Relaxed point defects in TiW2O8 (P2/c)

Each is one defect in a periodic cell, named by the atoms that it adds and removes. Nearby atoms may have rearranged, and its site needn't be the most stable one. Unless it was free, the lattice is the bulk crystal's, which may come from another functional.

O in place of one W atom (O65Ti8W15, charge +1, atomic moments summing to 0.9 μB), loosely relaxed in r2SCAN:
88
Lattice="0.0618 5.7507 9.1506 -0.0618 5.7507 -9.1506 -9.803 5.7507 0.0225" pbc="T T T"
Ti -1.272 6.684 -6.881
O -2.869 6.694 -5.791
O -5.54 10.955 -5.754
O -0.645 5.197 -5.71
O -5.344 7.982 -5.567
O -0.436 7.985 -5.563
O -7.717 9.258 -5.608
O -2.788 9.298 -5.611
W -1.294 3.916 -4.654
W -6.225 9.644 -4.726
W -3.655 7.606 -4.439
W -8.592 13.366 -4.402
O -4.535 9.279 -3.608
O -7.058 8.004 -3.52
O -2.17 8.009 -3.538
O -9.419 9.269 -3.523
O -4.311 6.29 -3.422
O -6.986 10.592 -3.369
O -9.224 12.05 -3.424
O -2.087 4.845 -3.305
Ti -3.769 10.605 -2.354
Ti -3.74 4.767 -2.314
Ti -8.533 10.484 -2.239
O -5.327 4.75 -1.283
O -0.394 4.823 -1.239
O -5.282 10.403 -1.231
O -3.081 12.078 -1.16
O -0.336 2.185 -1.066
O -7.922 6.306 -1.13
O -2.803 9.45 -1.122
O -8.011 12.057 -1.142
O -7.671 14.935 -1.105
O -2.854 3.54 -0.987
O -5.093 7.896 -0.968
O -7.769 9.239 -1.006
O -5.212 13.727 -1.001
O -3.314 6.401 -0.938
O -0.433 7.975 -0.95
O -0.065 10.419 -0.697
O -4.468 6.828 -0.302
W -8.651 13.407 -0.185
W -8.66 7.612 -0.138
W -3.715 13.354 -0.108
W -6.045 3.857 0.135
W -1.166 3.919 0.115
W -1.589 9.476 0.183
W -5.982 9.594 0.263
O -9.397 15.496 0.569
O -2.036 2.241 1.005
O -4.562 3.553 1.047
O -6.925 7.99 1.017
O -9.468 9.256 1.01
O -6.973 13.784 1.007
O -6.685 5.244 1.097
O -1.762 5.246 1.145
O -4.381 6.794 1.069
O -6.75 10.982 1.137
O -4.564 9.406 1.194
O -1.942 10.924 1.174
O -4.517 12.444 1.247
O -9.424 6.697 1.251
O -1.877 8.087 1.277
O -9.347 12.632 1.302
Ti -6.225 6.673 2.332
Ti -1.132 6.651 2.348
Ti -6.14 12.436 2.271
O -7.733 6.67 3.342
O -2.792 6.658 3.354
O -5.469 10.95 3.428
O -7.707 12.407 3.401
O -0.511 5.187 3.461
O -5.272 7.977 3.547
O -7.64 9.289 3.516
O -2.727 9.269 3.603
O -0.353 7.995 3.651
W -6.136 9.607 4.382
W -1.266 3.901 4.472
W -3.549 7.611 4.692
W -8.487 13.33 4.75
O -6.998 7.981 5.577
O -2.104 7.965 5.648
O -9.349 9.264 5.64
O -4.465 9.262 5.569
O -4.304 6.325 5.7
O -2.013 4.871 5.798
O -6.891 10.582 5.781
O -9.155 12.027 5.79
Ti -8.367 10.548 6.839

O in place of one W atom (O65Ti8W15, charge +5, atomic moments summing to 2.6 μB), loosely relaxed in r2SCAN:
88
Lattice="0.0618 5.7507 9.1506 -0.0618 5.7507 -9.1506 -9.803 5.7507 0.0225" pbc="T T T"
Ti -1.409 6.667 -6.841
O -0.619 5.136 -5.751
O -7.857 12.445 -5.765
O -2.897 6.668 -5.691
O -5.549 11.002 -5.713
O -7.682 9.252 -5.559
O -2.823 9.288 -5.565
O -5.322 7.994 -5.523
O -0.484 7.982 -5.519
W -6.197 9.689 -4.687
W -8.635 13.397 -4.35
W -3.673 7.621 -4.331
O -7.02 7.985 -3.462
O -2.178 8.031 -3.473
O -9.431 9.256 -3.538
O -4.549 9.285 -3.542
O -2.171 4.822 -3.389
O -9.293 12.042 -3.394
O -4.314 6.318 -3.278
O -6.988 10.602 -3.325
O -2.074 10.616 -3.316
O -2.009 5.706 -2.405
Ti -8.622 10.545 -2.366
Ti -3.865 4.671 -2.287
Ti -3.686 10.637 -2.346
O -5.323 4.825 -1.187
O -0.335 4.769 -1.196
O -7.964 12.027 -1.159
O -7.97 6.284 -1.079
O -2.899 9.367 -1.068
O -5.283 10.471 -1.118
O -3.091 12.073 -1.145
O -0.355 2.208 -1.012
O -2.891 3.529 -0.982
O -5.136 7.808 -1.014
O -7.77 9.257 -0.975
O -5.255 13.753 -0.981
O -7.719 14.981 -0.96
O -0.305 10.624 -0.945
O -0.311 8.159 -0.739
O -4.542 6.993 -0.319
W -8.513 13.309 -0.099
W -3.759 13.352 -0.11
W -8.699 7.559 -0.047
W -1.168 3.849 0.119
W -6.275 9.662 0.107
W -6.066 3.889 0.206
W -1.635 9.44 0.175
O -9.533 16.071 0.281
O -2.08 2.22 1.03
O -7.011 7.99 1.015
O -4.587 3.519 1.094
O -1.874 5.231 1.066
O -4.662 8.959 1.095
O -9.512 9.244 1.085
O -6.984 13.764 1.069
O -6.652 5.293 1.16
O -6.751 10.946 1.187
O -2.004 10.882 1.196
O -9.49 6.671 1.301
O -4.518 7.667 1.335
O -1.866 8.074 1.29
O -4.522 12.406 1.252
O -9.336 12.487 1.284
Ti -1.182 6.506 2.251
Ti -6.297 6.722 2.405
Ti -6.018 12.462 2.399
O -0.533 5.17 3.445
O -2.793 6.648 3.354
O -5.427 10.924 3.434
O -7.652 12.388 3.431
O -0.285 7.977 3.536
O -7.664 9.296 3.548
O -5.303 7.976 3.64
O -2.734 9.286 3.55
W -1.13 9.466 4.277
W -6.157 9.606 4.397
W -1.279 3.886 4.465
W -3.556 7.586 4.685
W -8.404 13.321 4.772
O -7.049 7.995 5.628
O -2.081 8.028 5.591
O -4.479 9.23 5.583
O -4.291 6.326 5.72
O -9.368 9.275 5.665
O -6.855 10.595 5.815
O -9.134 12.025 5.781
Ti -8.348 10.579 6.819

O in place of one W atom (O65Ti8W15, charge +3, atomic moments summing to 0.8 μB), loosely relaxed in r2SCAN:
88
Lattice="0.0618 5.7507 9.1506 -0.0618 5.7507 -9.1506 -9.803 5.7507 0.0225" pbc="T T T"
Ti -1.38 6.638 -6.836
O -0.613 5.144 -5.77
O -2.911 6.677 -5.75
O -7.861 12.441 -5.771
O -5.555 11.006 -5.712
O -5.358 8.012 -5.555
O -7.713 9.286 -5.559
O -2.823 9.315 -5.614
O -0.483 7.981 -5.541
W -1.255 3.816 -4.779
W -6.23 9.701 -4.68
W -3.699 7.609 -4.379
W -8.621 13.421 -4.351
O -4.556 9.288 -3.566
O -2.15 5.018 -3.504
O -7.047 8.022 -3.473
O -2.202 8.023 -3.524
O -9.436 9.29 -3.514
O -4.395 6.334 -3.365
O -9.297 12.067 -3.397
O -6.984 10.628 -3.317
Ti -3.67 10.612 -2.364
Ti -3.789 4.688 -2.299
Ti -8.627 10.606 -2.325
O -2.196 5.662 -2.248
O -0.284 4.737 -1.168
O -5.26 4.838 -1.19
O -3.084 12.054 -1.152
O -7.918 6.286 -1.093
O -2.827 9.403 -1.119
O -5.272 10.462 -1.116
O -7.987 12.08 -1.127
O -7.647 14.968 -1.056
O -0.343 2.173 -1.016
O -2.862 3.475 -0.957
O -5.118 7.816 -1.021
O -7.759 9.253 -0.979
O -5.219 13.758 -0.99
O -0.407 7.979 -0.944
O -0.077 10.425 -0.688
O -4.519 7.005 -0.32
W -8.633 13.422 -0.162
W -3.739 13.327 -0.1
W -8.703 7.521 -0.04
W -1.168 3.846 0.128
W -6.284 9.662 0.102
W -6.026 3.886 0.181
W -1.59 9.46 0.18
O -9.413 15.508 0.585
O -2.068 2.201 1.031
O -7.009 7.988 1.011
O -4.561 3.521 1.091
O -1.813 5.24 1.079
O -6.607 5.299 1.136
O -4.659 8.966 1.091
O -9.51 9.191 1.089
O -6.97 13.804 1.054
O -2 10.887 1.182
O -6.775 10.95 1.175
O -9.473 6.604 1.28
O -4.513 7.671 1.325
O -1.872 8.068 1.261
O -4.553 12.405 1.25
O -9.345 12.618 1.311
Ti -1.149 6.579 2.283
Ti -6.109 12.539 2.343
Ti -6.297 6.723 2.412
O -0.518 5.173 3.438
O -2.781 6.665 3.359
O -5.487 10.954 3.418
O -7.699 12.424 3.44
O -2.737 9.277 3.549
O -5.314 7.978 3.624
O -0.338 8.011 3.626
O -7.666 9.275 3.568
W -1.284 3.878 4.431
W -6.151 9.644 4.412
W -3.572 7.596 4.688
W -8.461 13.348 4.793
O -4.479 9.24 5.533
O -7.037 7.973 5.635
O -2.128 8.047 5.633
O -4.292 6.319 5.717
O -9.371 9.277 5.657
O -2.007 4.873 5.797
O -6.886 10.589 5.821
O -9.151 12.043 5.813
Ti -8.377 10.57 6.882

O in place of one W atom (O65Ti8W15, charge -3, atomic moments summing to 0.9 μB), loosely relaxed in r2SCAN:
88
Lattice="0.0618 5.7507 9.1506 -0.0618 5.7507 -9.1506 -9.803 5.7507 0.0225" pbc="T T T"
Ti -1.233 6.702 -6.868
O -2.856 6.684 -5.831
O -0.652 5.216 -5.687
O -7.831 12.331 -5.718
O -5.347 7.974 -5.576
O -0.423 7.976 -5.576
O -7.716 9.246 -5.584
O -2.783 9.26 -5.631
O -5.572 10.922 -5.627
W -6.226 9.607 -4.669
W -1.324 3.922 -4.638
W -3.638 7.62 -4.481
W -8.547 13.301 -4.454
O -4.517 9.244 -3.577
O -4.345 6.29 -3.516
O -7.091 7.96 -3.509
O -2.175 7.992 -3.543
O -9.436 9.262 -3.539
O -9.247 12.043 -3.37
O -2.105 4.875 -3.304
O -6.997 10.557 -3.302
Ti -3.765 4.86 -2.268
Ti -3.639 10.522 -2.241
Ti -8.55 10.585 -2.233
O -0.406 4.836 -1.225
O -5.328 4.853 -1.205
O -3.198 6.416 -1.221
O -5.247 10.425 -1.231
O -0.327 10.585 -1.201
O -7.955 6.325 -1.149
O -5.128 7.713 -1.123
O -2.681 9.507 -1.098
O -7.968 12.053 -1.101
O -3.073 12.113 -1.139
O -0.338 2.236 -1.041
O -2.878 3.568 -0.973
O -0.347 7.969 -1.024
O -7.771 9.25 -1.009
O -5.223 13.744 -1.037
O -7.743 15.001 -1.028
O -3.918 7.407 -0.588
W -8.63 7.625 -0.148
W -8.665 13.373 -0.075
W -3.748 13.392 -0.111
W -1.172 3.917 0.128
W -6.108 3.898 0.151
W -5.968 9.555 0.209
W -1.223 9.589 0.176
O -6.915 7.97 0.946
O -2.041 2.253 1.004
O -4.611 3.521 1.048
O -9.487 9.289 1.05
O -6.953 13.729 1.006
O -9.399 15.058 0.972
O -1.843 5.236 1.128
O -6.723 10.93 1.123
O -6.825 5.154 1.154
O -9.395 6.704 1.242
O -1.892 8.096 1.163
O -4.572 9.303 1.154
O -1.811 10.967 1.154
O -4.519 12.433 1.232
O -9.412 12.443 1.268
O -4.51 6.451 1.461
Ti -5.925 6.689 2.23
Ti -1.312 6.757 2.26
Ti -6.133 12.376 2.282
O -0.546 5.194 3.404
O -2.793 6.665 3.446
O -5.499 10.937 3.429
O -7.722 12.418 3.359
O -7.644 9.226 3.532
O -5.236 8.013 3.647
O -0.389 8.002 3.609
O -2.736 9.293 3.592
W -1.235 3.931 4.432
W -6.19 9.636 4.481
W -8.515 13.349 4.715
W -3.606 7.625 4.758
O -7.014 8.001 5.627
O -9.398 9.281 5.593
O -4.495 9.303 5.622
O -2.02 4.905 5.726
O -2.119 8.044 5.671
O -9.18 12.044 5.727
O -4.276 6.333 5.765
O -6.944 10.603 5.786
Ti -8.615 10.509 6.91

O in place of one W atom (O65Ti8W15, charge -5, atomic moments summing to 0.8 μB), loosely relaxed in r2SCAN:
88
Lattice="0.0618 5.7507 9.1506 -0.0618 5.7507 -9.1506 -9.803 5.7507 0.0225" pbc="T T T"
Ti -1.241 6.73 -6.904
O -2.859 6.701 -5.828
O -0.665 5.243 -5.707
O -5.533 10.922 -5.684
O -7.812 12.336 -5.736
O -5.32 7.982 -5.558
O -0.407 8.01 -5.583
O -7.698 9.259 -5.633
O -2.756 9.292 -5.61
W -6.207 9.615 -4.722
W -1.341 3.955 -4.642
W -3.618 7.65 -4.484
W -8.514 13.34 -4.492
O -9.421 9.291 -3.594
O -4.505 9.276 -3.577
O -4.28 6.359 -3.453
O -7.095 7.995 -3.543
O -2.142 8.026 -3.543
O -6.951 10.58 -3.355
O -9.225 12.083 -3.402
O -2.114 4.898 -3.34
Ti -8.511 10.646 -2.272
Ti -3.644 10.509 -2.245
Ti -3.585 5.23 -1.958
O -0.272 4.773 -1.312
O -5.256 10.448 -1.233
O -0.345 10.56 -1.186
O -0.434 2.247 -1.09
O -5.301 4.852 -1.146
O -8.046 6.387 -1.114
O -5.468 7.772 -1.142
O -2.704 9.468 -1.092
O -7.941 12.091 -1.117
O -3.083 12.066 -1.117
O -2.919 3.426 -1.011
O -4.234 7.267 -1.048
O -0.347 7.972 -1.027
O -7.768 9.261 -1.04
O -5.254 13.702 -1.003
O -7.742 15.023 -1.009
O -2.384 5.75 -0.852
W -8.732 7.746 -0.166
W -3.764 13.345 -0.092
W -1.334 4.067 0.003
W -8.676 13.37 -0.049
W -6.103 3.896 0.152
W -5.959 9.502 0.171
W -1.269 9.527 0.192
O -9.593 9.35 0.913
O -2.079 2.272 0.996
O -6.975 8.002 0.978
O -6.974 13.701 1.022
O -9.418 15.031 0.982
O -4.624 3.476 1.074
O -4.556 9.26 1.102
O -6.727 10.895 1.131
O -1.814 10.944 1.15
O -6.831 5.145 1.163
O -9.432 6.763 1.247
O -1.907 8.057 1.164
O -9.444 12.398 1.239
O -4.53 6.498 1.337
O -4.526 12.383 1.266
O -1.859 5.099 1.39
Ti -5.909 6.717 2.183
Ti -1.354 6.696 2.313
Ti -6.157 12.304 2.255
O -2.82 6.687 3.444
O -7.728 12.415 3.356
O -0.492 5.231 3.49
O -5.488 10.944 3.469
O -5.238 7.999 3.606
O -0.386 8.001 3.594
O -7.619 9.229 3.573
O -2.738 9.296 3.569
W -1.207 3.942 4.47
W -6.147 9.644 4.551
W -8.527 13.366 4.698
W -3.632 7.673 4.794
O -6.994 7.997 5.639
O -4.517 9.248 5.595
O -9.379 9.301 5.617
O -2.102 8.052 5.653
O -9.173 12.077 5.741
O -2.009 4.92 5.757
O -4.267 6.339 5.776
O -6.931 10.618 5.827
Ti -8.623 10.557 6.965

Ti in place of one O atom (O63Ti9W16, charge +4), loosely relaxed in r2SCAN:
88
Lattice="0.0618 5.7507 9.1506 -0.0618 5.7507 -9.1506 -9.803 5.7507 0.0225" pbc="T T T"
Ti -1.474 6.439 -7.117
O -2.886 6.67 -5.855
O -0.703 5.218 -5.773
O -5.309 8.005 -5.57
O -2.74 9.25 -5.612
O -7.684 9.258 -5.6
O -5.636 11.03 -5.629
W -1.311 3.902 -4.714
W -6.241 9.638 -4.652
W -3.646 7.632 -4.529
W -8.511 13.375 -4.086
O -2.015 7.931 -3.657
O -9.447 9.24 -3.581
O -4.491 9.274 -3.586
O -7.068 7.985 -3.533
O -2.1 4.831 -3.379
O -4.262 6.374 -3.429
O -7.047 10.577 -3.314
O -9.34 11.983 -3.344
Ti -3.668 4.915 -2.261
Ti -8.642 10.519 -2.301
Ti -3.686 10.595 -2.314
O -0.488 4.816 -1.252
O -0.364 10.617 -1.263
O -5.285 4.873 -1.184
O -5.329 10.594 -1.232
O -3.114 12.065 -1.159
O -0.38 2.195 -1.061
O -7.955 6.282 -1.059
O -3.087 6.335 -1.078
O -8.009 12.012 -1.096
O -2.906 3.557 -1.002
O -5.355 7.959 -0.976
O -0.32 7.975 -1.024
O -7.784 9.215 -1.016
O -2.893 9.21 -1.032
O -5.278 13.773 -1.026
O -7.758 15.021 -0.947
W -8.671 7.662 -0.21
W -3.848 7.642 -0.109
W -8.606 13.318 -0.051
W -3.807 13.361 -0.14
W -1.12 9.558 -0.047
W -1.329 3.954 0.065
W -6.09 9.708 0.122
W -6.08 3.958 0.159
O -9.481 9.38 0.934
O -2.081 2.25 0.951
O -2.098 7.975 1.015
O -4.619 9.306 1.026
O -1.962 10.859 0.986
O -6.972 13.749 1.031
O -4.615 3.525 1.059
O -9.544 15.015 1.053
O -1.836 5.216 1.185
O -6.759 5.27 1.194
O -7.147 8.141 1.168
O -6.782 10.976 1.183
O -4.536 12.407 1.213
O -4.572 6.739 1.305
O -9.419 12.384 1.259
O -9.482 6.989 1.424
Ti -1.272 6.866 2.203
Ti -6.119 12.459 2.291
Ti -6.134 6.694 2.382
Ti -8.758 8.722 2.552
O -0.162 4.4 3.293
O -2.682 6.508 3.429
O -7.851 7.001 3.394
O -7.697 12.398 3.356
O -2.708 9.179 3.516
O -5.382 11.003 3.492
O -0.354 7.947 3.56
O -5.235 8.026 3.637
O -7.509 9.456 3.642
W -1.265 3.773 4.588
W -5.927 9.719 4.582
W -3.515 7.549 4.677
W -8.482 13.319 4.701
O -2.079 7.971 5.618
O -4.372 9.296 5.622
O -4.265 6.294 5.707
O -6.857 8.005 5.713
O -9.121 11.973 5.693
O -1.976 4.898 5.82
O -9.325 9.184 5.801
O -6.806 10.617 5.878
Ti -8.434 10.565 6.905

Ti in place of one O atom (O63Ti9W16, charge +6), loosely relaxed in r2SCAN:
88
Lattice="0.0618 5.7507 9.1506 -0.0618 5.7507 -9.1506 -9.803 5.7507 0.0225" pbc="T T T"
Ti -1.468 6.436 -7.047
O -2.864 6.732 -5.781
O -7.765 12.292 -5.792
O -0.681 5.246 -5.686
O -2.91 9.423 -5.726
O -5.522 10.942 -5.66
O -7.684 9.16 -5.58
O -5.316 7.976 -5.549
O -0.207 8.38 -5.052
W -1.313 3.898 -4.67
W -6.237 9.647 -4.663
W -3.685 7.608 -4.421
W -8.612 13.059 -4.445
O -2.19 8.161 -3.593
O -7.067 7.921 -3.509
O -9.443 9.163 -3.516
O -4.57 9.255 -3.55
O -4.307 6.306 -3.404
O -2.1 4.794 -3.312
O -7.039 10.565 -3.328
O -9.302 11.874 -3.325
Ti -3.704 4.835 -2.259
Ti -3.745 10.577 -2.268
Ti -8.578 10.412 -2.214
O -0.255 10.465 -1.346
O -5.281 4.807 -1.172
O -0.417 4.827 -1.157
O -5.313 10.63 -1.165
O -3.081 6.307 -1.134
O -0.278 7.905 -1.053
O -7.931 12 -1.104
O -3.058 12.03 -1.145
O -2.864 3.519 -0.958
O -5.284 8.033 -0.951
O -2.848 9.227 -1.046
O -5.213 13.708 -1.017
O -0.258 2.302 -0.854
O -7.842 6.397 -0.916
O -7.742 9.275 -0.883
O -7.719 14.993 -0.913
W -3.748 7.618 -0.138
W -8.576 13.301 -0.117
W -3.749 13.313 -0.118
W -1.097 9.543 -0.028
W -1.289 3.91 0.092
W -8.61 7.684 0.125
W -6.022 3.874 0.201
W -6.003 9.658 0.179
O -2.047 2.206 1.011
O -2.047 7.969 0.967
O -1.889 10.854 0.989
O -9.524 14.939 1.047
O -4.554 3.437 1.096
O -6.923 8.043 1.14
O -4.534 9.325 1.075
O -6.93 13.688 1.057
O -6.684 5.194 1.197
O -1.816 5.206 1.165
O -9.435 9.404 1.209
O -4.533 12.307 1.215
O -4.468 6.702 1.265
O -6.904 10.897 1.28
O -9.33 12.275 1.276
O -9.461 6.771 1.436
Ti -6.008 6.653 2.333
Ti -1.305 6.853 2.304
Ti -8.572 10.651 2.349
Ti -6.012 12.538 2.317
O -0.415 5.183 3.363
O -2.775 6.601 3.413
O -7.632 9.477 3.423
O -7.77 12.256 3.362
O -5.449 10.957 3.504
O -0.369 7.956 3.591
O -2.714 9.222 3.566
O -5.321 7.991 3.655
W -1.466 4 4.402
W -6.085 9.663 4.514
W -3.585 7.593 4.754
W -8.493 13.304 4.775
O -7.287 8.138 5.605
O -4.482 9.268 5.601
O -4.298 6.291 5.745
O -2.127 7.959 5.667
O -2.028 4.951 5.79
O -6.872 10.609 5.839
O -9.094 11.941 5.778
Ti -8.25 10.793 7.151

Ti in place of one O atom (O63Ti9W16, charge +5, atomic moments summing to 0.8 μB), loosely relaxed in r2SCAN:
88
Lattice="0.0618 5.7507 9.1506 -0.0618 5.7507 -9.1506 -9.803 5.7507 0.0225" pbc="T T T"
Ti -1.477 6.426 -7.145
O -2.885 6.703 -5.857
O -0.708 5.262 -5.768
O -5.326 7.998 -5.562
O -7.692 9.261 -5.592
O -5.62 11.021 -5.633
O -2.829 9.308 -5.544
W -1.302 3.929 -4.713
W -3.696 7.647 -4.565
W -6.258 9.652 -4.636
W -8.373 13.35 -4.053
O -2.006 7.953 -3.639
O -9.451 9.245 -3.575
O -4.525 9.273 -3.554
O -7.082 7.983 -3.53
O -2.089 4.846 -3.375
O -4.247 6.382 -3.444
O -7.054 10.593 -3.311
O -9.287 12.001 -3.326
Ti -3.659 4.919 -2.255
Ti -8.667 10.507 -2.291
Ti -3.762 10.629 -2.29
O -0.361 10.594 -1.318
O -0.494 4.821 -1.239
O -5.279 4.883 -1.189
O -5.358 10.621 -1.222
O -3.127 12.078 -1.15
O -0.389 2.18 -1.071
O -7.959 6.27 -1.093
O -3.078 6.357 -1.096
O -2.912 9.232 -1.054
O -8.016 11.998 -1.063
O -2.902 3.578 -0.979
O -5.366 7.974 -0.985
O -0.333 7.967 -1.031
O -7.786 9.201 -1.029
O -5.274 13.786 -1.025
O -7.763 15.013 -0.959
W -8.677 7.651 -0.241
W -3.846 7.661 -0.141
W -1.119 9.557 -0.083
W -3.808 13.381 -0.131
W -8.618 13.317 -0.048
W -6.083 3.964 0.145
W -1.325 3.97 0.095
W -6.107 9.704 0.132
O -9.457 9.372 0.918
O -2.074 2.265 0.968
O -2.12 8.014 0.994
O -4.63 9.316 1.02
O -1.962 10.872 0.951
O -6.98 13.751 1.026
O -9.557 15.035 1.037
O -4.627 3.534 1.063
O -1.814 5.238 1.211
O -6.763 5.278 1.18
O -7.136 8.132 1.162
O -6.811 10.96 1.202
O -4.546 12.421 1.217
O -4.554 6.743 1.288
O -9.434 12.401 1.276
O -9.472 6.985 1.418
Ti -1.289 6.935 2.196
Ti -6.147 12.464 2.261
Ti -6.083 6.666 2.362
Ti -8.704 8.666 2.503
O -0.192 4.132 3.328
O -2.665 6.515 3.434
O -7.842 6.952 3.408
O -7.702 12.395 3.352
O -2.694 9.189 3.517
O -5.37 11.007 3.471
O -5.21 8.033 3.632
O -0.349 7.976 3.556
O -7.499 9.359 3.711
W -5.884 9.725 4.555
W -1.365 3.777 4.688
W -3.495 7.556 4.682
W -8.488 13.315 4.696
O -2.065 7.984 5.622
O -4.351 9.305 5.62
O -4.278 6.309 5.707
O -9.298 9.114 5.74
O -9.122 11.943 5.658
O -1.985 5 5.817
O -6.76 7.887 5.815
O -6.793 10.578 5.867
Ti -8.418 10.557 6.884

Ti in place of one W atom (O64Ti9W15, charge -2), loosely relaxed in r2SCAN:
88
Lattice="0.0618 5.7507 9.1506 -0.0618 5.7507 -9.1506 -9.803 5.7507 0.0225" pbc="T T T"
Ti -1.258 6.701 -6.853
O -2.87 6.673 -5.804
O -7.789 12.372 -5.759
O -0.641 5.21 -5.709
O -5.548 10.939 -5.705
O -5.336 7.993 -5.557
O -0.434 7.981 -5.568
O -7.708 9.253 -5.608
O -2.793 9.272 -5.618
W -1.324 3.905 -4.684
W -6.212 9.621 -4.717
W -3.664 7.611 -4.463
W -8.534 13.316 -4.455
O -9.432 9.255 -3.56
O -4.528 9.275 -3.559
O -4.341 6.302 -3.457
O -7.083 7.966 -3.531
O -2.187 7.998 -3.541
O -9.233 12.036 -3.404
O -2.091 4.837 -3.341
O -6.995 10.548 -3.34
Ti -8.571 10.549 -2.274
Ti -3.662 10.511 -2.254
Ti -3.64 4.969 -2.163
O -5.304 4.834 -1.207
O -0.393 4.819 -1.221
O -5.281 10.619 -1.224
O -0.388 10.58 -1.223
O -7.979 6.303 -1.124
O -3.035 6.3 -1.149
O -7.967 12.038 -1.129
O -3.051 12.062 -1.134
O -0.331 2.23 -1.019
O -2.855 3.512 -0.967
O -5.269 8.038 -0.978
O -0.318 7.984 -1.04
O -7.786 9.263 -0.988
O -2.826 9.32 -1.017
O -5.212 13.73 -1.036
O -7.759 15.011 -1
W -8.634 7.609 -0.107
Ti -3.743 7.655 -0.106
W -8.645 13.338 -0.1
W -3.734 13.362 -0.123
W -6.084 3.895 0.135
W -1.172 3.907 0.134
W -5.981 9.556 0.08
W -1.17 9.634 0.136
O -2.048 2.232 1.019
O -4.605 3.508 1.048
O -6.969 7.984 1.032
O -2.003 8.01 1.031
O -6.955 13.717 0.992
O -9.462 15.028 1.04
O -9.499 9.269 1.071
O -4.556 9.313 1.081
O -6.739 10.914 1.125
O -1.828 10.953 1.147
O -6.778 5.176 1.152
O -1.847 5.212 1.153
O -4.545 6.664 1.25
O -9.42 12.422 1.242
O -4.515 12.422 1.233
O -9.411 6.675 1.254
Ti -6.018 6.706 2.236
Ti -6.154 12.318 2.218
Ti -1.287 6.743 2.275
O -0.579 5.205 3.432
O -2.821 6.694 3.366
O -7.72 12.411 3.352
O -2.73 9.283 3.543
O -5.49 10.934 3.45
O -5.278 7.974 3.579
O -0.382 7.986 3.576
O -7.636 9.235 3.571
W -1.25 3.913 4.447
W -6.149 9.629 4.49
W -8.497 13.34 4.704
W -3.614 7.626 4.75
O -7.011 7.973 5.638
O -2.105 7.997 5.625
O -4.493 9.233 5.565
O -9.379 9.276 5.599
O -4.258 6.299 5.733
O -9.168 12.038 5.728
O -2.025 4.861 5.784
O -6.938 10.58 5.818
Ti -8.56 10.525 6.874

Ti in place of one W atom (O64Ti9W15, charge -1, atomic moments summing to 0.8 μB), loosely relaxed in r2SCAN:
88
Lattice="0.0618 5.7507 9.1506 -0.0618 5.7507 -9.1506 -9.803 5.7507 0.0225" pbc="T T T"
Ti -1.257 6.694 -6.878
O -2.869 6.671 -5.813
O -0.643 5.21 -5.714
O -5.536 10.946 -5.712
O -5.339 7.994 -5.561
O -0.431 7.987 -5.576
O -7.701 9.271 -5.6
O -2.792 9.272 -5.622
W -1.325 3.904 -4.695
W -6.213 9.637 -4.705
W -3.652 7.598 -4.466
W -8.534 13.336 -4.448
O -9.43 9.263 -3.556
O -4.524 9.255 -3.564
O -4.337 6.298 -3.454
O -7.075 7.979 -3.525
O -2.175 7.982 -3.549
O -2.084 10.579 -3.356
O -9.221 12.04 -3.418
O -2.091 4.825 -3.342
O -6.99 10.563 -3.336
Ti -3.652 10.5 -2.272
Ti -8.576 10.555 -2.271
Ti -3.634 4.956 -2.172
O -5.301 4.838 -1.216
O -0.396 4.821 -1.222
O -5.296 10.468 -1.233
O -0.391 10.581 -1.235
O -7.974 6.303 -1.134
O -3.024 6.296 -1.145
O -7.966 12.042 -1.125
O -3.092 12.038 -1.129
O -0.342 2.224 -1.042
O -2.859 3.506 -0.973
O -5.297 7.973 -0.973
O -0.316 7.986 -1.035
O -7.79 9.263 -0.981
O -2.845 9.293 -1.011
O -5.226 13.733 -1.031
O -7.759 15.017 -0.999
W -8.652 7.615 -0.132
W -8.641 13.343 -0.096
W -3.744 13.359 -0.125
Ti -3.619 7.625 -0.036
W -6.079 3.906 0.131
W -1.181 3.909 0.131
W -1.164 9.641 0.125
W -6.051 9.612 0.185
O -2.051 2.228 1.008
O -4.602 3.519 1.044
O -6.965 7.996 1.016
O -1.989 8.007 1.041
O -6.959 13.738 1.003
O -9.466 15.039 1.039
O -6.771 5.195 1.147
O -9.506 9.263 1.059
O -4.581 9.307 1.089
O -6.764 10.969 1.149
O -1.833 10.956 1.136
O -1.846 5.214 1.156
O -9.41 6.679 1.241
O -4.575 6.688 1.177
O -4.523 12.435 1.24
O -9.417 12.429 1.25
Ti -6.066 6.694 2.274
Ti -1.256 6.717 2.307
Ti -6.136 12.407 2.275
O -2.831 6.693 3.346
O -0.572 5.202 3.441
O -7.713 6.651 3.365
O -5.489 10.955 3.444
O -7.72 12.432 3.362
O -2.734 9.278 3.54
O -5.285 7.964 3.565
O -0.378 7.986 3.583
O -7.626 9.247 3.564
W -1.245 3.892 4.436
W -6.139 9.643 4.481
W -3.612 7.616 4.746
W -8.499 13.352 4.723
O -7.004 7.972 5.631
O -2.105 7.977 5.617
O -4.49 9.226 5.554
O -9.366 9.264 5.595
O -4.26 6.284 5.73
O -9.165 12.04 5.731
O -6.932 10.581 5.813
Ti -8.546 10.527 6.878
